Relaxed structures: P-3m1 CaCd2P2(0001) on P42/nmc HfO2(101)

3 cells of CaCd2P2(0001) on 2 of HfO2(101), with [01-10] along [010]; the film is strained by −2.4% and −3.8% in the plane and +2.2% along its normal. The learned potential PET-MAD placed the film on the substrate, for up to three pairs of terminations. DFT then relaxed up to 6 Å on each side of the interface, with the rest of the substrate held and the rest of the film rigid, and the same atoms of each slab alone.

The interface (12 Ca, 24 Cd, 28 Hf, 56 O and 24 P atoms), relaxed in r2SCAN+rVV10:
144
Lattice="-7.1284 0 0 -3.5642 -6.265 0 0 0 61.44" pbc="T T F"
O -5.362 -0.582 6.652
O -1.798 -0.582 6.652
O -7.128 -4.027 6.855
O -3.564 -4.027 6.855
Hf -8.917 -4.963 7.486
Hf -5.352 -4.963 7.486
Hf -7.116 -1.741 7.582
Hf -3.552 -1.741 7.582
O -5.343 -2.621 8.167
O -1.778 -2.621 8.167
O -7.134 -6.151 8.412
O -3.57 -6.151 8.412
O -8.915 -4.756 9.553
O -5.35 -4.756 9.553
O -7.126 -2.003 9.816
O -3.562 -2.003 9.816
Hf -5.347 -2.885 10.412
Hf -1.783 -2.885 10.412
Hf -7.127 -5.988 10.456
Hf -3.563 -5.988 10.456
O -5.346 -0.586 11.039
O -1.782 -0.586 11.039
O -7.128 -4.116 11.306
O -3.564 -4.116 11.306
O -5.346 -2.7 12.496
O -1.782 -2.7 12.496
O -7.129 -6.243 12.78
O -3.564 -6.243 12.78
Hf -7.128 -3.965 13.371
Hf -3.564 -3.965 13.371
Hf -5.346 -0.832 13.371
Hf -1.782 -0.832 13.371
O -8.911 -4.819 13.962
O -5.346 -4.819 13.962
O -7.128 -2.097 14.246
O -3.564 -2.097 14.246
O -5.346 -0.672 15.427
O -1.782 -0.672 15.427
O -7.128 -4.215 15.712
O -3.564 -4.215 15.712
Hf -8.911 -5.069 16.302
Hf -5.346 -5.069 16.302
Hf -7.129 -1.937 16.302
Hf -3.564 -1.937 16.302
O -5.346 -2.791 16.893
O -1.782 -2.791 16.893
O -7.128 -0.069 17.177
O -3.564 -0.069 17.177
O -8.911 -4.909 18.358
O -5.346 -4.909 18.358
O -7.128 -2.188 18.643
O -3.564 -2.188 18.643
Hf -7.128 -6.174 19.233
Hf -3.564 -6.174 19.233
Hf -5.346 -3.042 19.233
Hf -1.782 -3.042 19.233
O -5.346 -0.763 19.824
O -1.782 -0.763 19.824
O -7.128 -4.306 20.108
O -3.564 -4.306 20.108
O -5.37 -2.918 21.289
O -1.624 -2.846 21.293
O -7.13 -0.187 21.641
O -3.63 -0.105 21.554
Hf -1.882 -0.988 22.106
Hf -3.688 -4.173 22.193
Hf -7.164 -4.119 22.182
Hf -5.35 -1.062 22.227
O -5.42 -5.078 22.771
O -8.981 -4.867 22.866
O -3.542 -2.286 22.93
O -6.846 -2.347 23.226
O -1.734 -0.999 24.119
O -4.925 -0.676 24.191
O -3.753 -4.28 24.466
O -7.107 -4.481 24.695
Hf -9.108 -5.146 24.996
Hf -5.375 -5.502 25.108
Hf -3.6 -2.083 25.081
Hf -7.196 -2.217 25.23
O -1.857 -3.129 25.71
O -7.032 -0.205 25.758
O -5.359 -2.711 25.912
O -3.011 -0.473 26.192
Cd -5.608 -2.411 28.328
Cd -2.207 -0.419 28.363
Cd -9.224 -4.539 28.459
P -4.522 -4.575 28.94
P -8.02 -2.442 29.023
P -4.545 -0.347 29.259
Ca -6.852 -4.518 30.848
Ca -3.313 -2.455 30.854
Ca -6.918 -0.374 30.86
P -9.259 -4.533 32.559
P -5.692 -2.447 32.565
P -2.136 -0.359 32.564
Cd -4.521 -4.535 33.468
Cd -8.085 -2.446 33.468
Cd -4.521 -0.358 33.468
Cd -9.245 -4.533 35.392
Cd -5.681 -2.445 35.392
Cd -2.117 -0.357 35.392
P -4.507 -4.534 36.304
P -8.072 -2.445 36.304
P -4.507 -0.357 36.304
Ca -6.883 -4.535 38.014
Ca -3.319 -2.446 38.014
Ca -6.883 -0.358 38.014
P -9.259 -4.533 39.726
P -5.694 -2.445 39.726
P -2.13 -0.357 39.726
Cd -4.521 -4.535 40.635
Cd -8.085 -2.446 40.635
Cd -4.521 -0.358 40.635
Cd -9.245 -4.533 42.559
Cd -5.681 -2.445 42.559
Cd -2.117 -0.357 42.559
P -4.507 -4.534 43.471
P -8.072 -2.445 43.471
P -4.507 -0.357 43.471
Ca -6.883 -4.535 45.181
Ca -3.319 -2.446 45.181
Ca -6.883 -0.358 45.181
P -9.259 -4.533 46.893
P -5.694 -2.445 46.893
P -2.13 -0.357 46.893
Cd -4.521 -4.535 47.801
Cd -8.085 -2.446 47.801
Cd -4.521 -0.358 47.801
Cd -9.245 -4.533 49.725
Cd -5.681 -2.445 49.725
Cd -2.117 -0.357 49.725
P -4.507 -4.534 50.615
P -8.072 -2.446 50.615
P -4.507 -0.357 50.615
Ca -6.887 -4.535 52.308
Ca -3.323 -2.446 52.308
Ca -6.887 -0.358 52.308
P -9.26 -4.533 54.106
P -5.696 -2.445 54.106
P -2.132 -0.356 54.106
Cd -4.523 -4.534 54.751
Cd -8.087 -2.445 54.751
Cd -4.523 -0.357 54.751

The strained slab of P-3m1 CaCd2P2(0001) alone (12 Ca, 24 Cd and 24 P atoms), relaxed in r2SCAN+rVV10:
60
Lattice="-7.1284 0 0 -3.5642 -6.265 0 0 0 40.32" pbc="T T F"
Cd -9.223 -4.542 6.981
Cd -5.659 -2.454 6.981
Cd -2.095 -0.365 6.981
P -4.486 -4.542 7.648
P -8.05 -2.454 7.648
P -4.486 -0.365 7.648
Ca -6.856 -4.542 9.428
Ca -3.292 -2.454 9.428
Ca -6.857 -0.365 9.428
P -9.235 -4.542 11.133
P -5.671 -2.453 11.133
P -2.107 -0.365 11.133
Cd -4.497 -4.541 12.032
Cd -8.061 -2.453 12.032
Cd -4.497 -0.365 12.032
Cd -9.221 -4.54 13.956
Cd -5.657 -2.452 13.956
Cd -2.092 -0.364 13.956
P -4.483 -4.54 14.868
P -8.047 -2.452 14.868
P -4.483 -0.364 14.868
Ca -6.859 -4.542 16.578
Ca -3.295 -2.453 16.578
Ca -6.859 -0.365 16.578
P -9.235 -4.54 18.29
P -5.67 -2.452 18.29
P -2.106 -0.363 18.29
Cd -4.497 -4.541 19.198
Cd -8.061 -2.453 19.198
Cd -4.497 -0.365 19.198
Cd -9.221 -4.54 21.122
Cd -5.657 -2.452 21.122
Cd -2.092 -0.364 21.122
P -4.483 -4.54 22.034
P -8.047 -2.452 22.034
P -4.483 -0.364 22.034
Ca -6.859 -4.542 23.744
Ca -3.295 -2.453 23.744
Ca -6.859 -0.365 23.744
P -9.235 -4.54 25.456
P -5.67 -2.452 25.456
P -2.106 -0.363 25.456
Cd -4.497 -4.541 26.365
Cd -8.061 -2.453 26.365
Cd -4.497 -0.365 26.365
Cd -9.221 -4.54 28.289
Cd -5.657 -2.452 28.289
Cd -2.092 -0.364 28.289
P -4.483 -4.541 29.179
P -8.047 -2.452 29.179
P -4.483 -0.364 29.179
Ca -6.863 -4.541 30.872
Ca -3.299 -2.453 30.872
Ca -6.863 -0.365 30.872
P -9.236 -4.54 32.67
P -5.672 -2.451 32.67
P -2.108 -0.363 32.67
Cd -4.498 -4.54 33.315
Cd -8.063 -2.452 33.315
Cd -4.498 -0.364 33.315
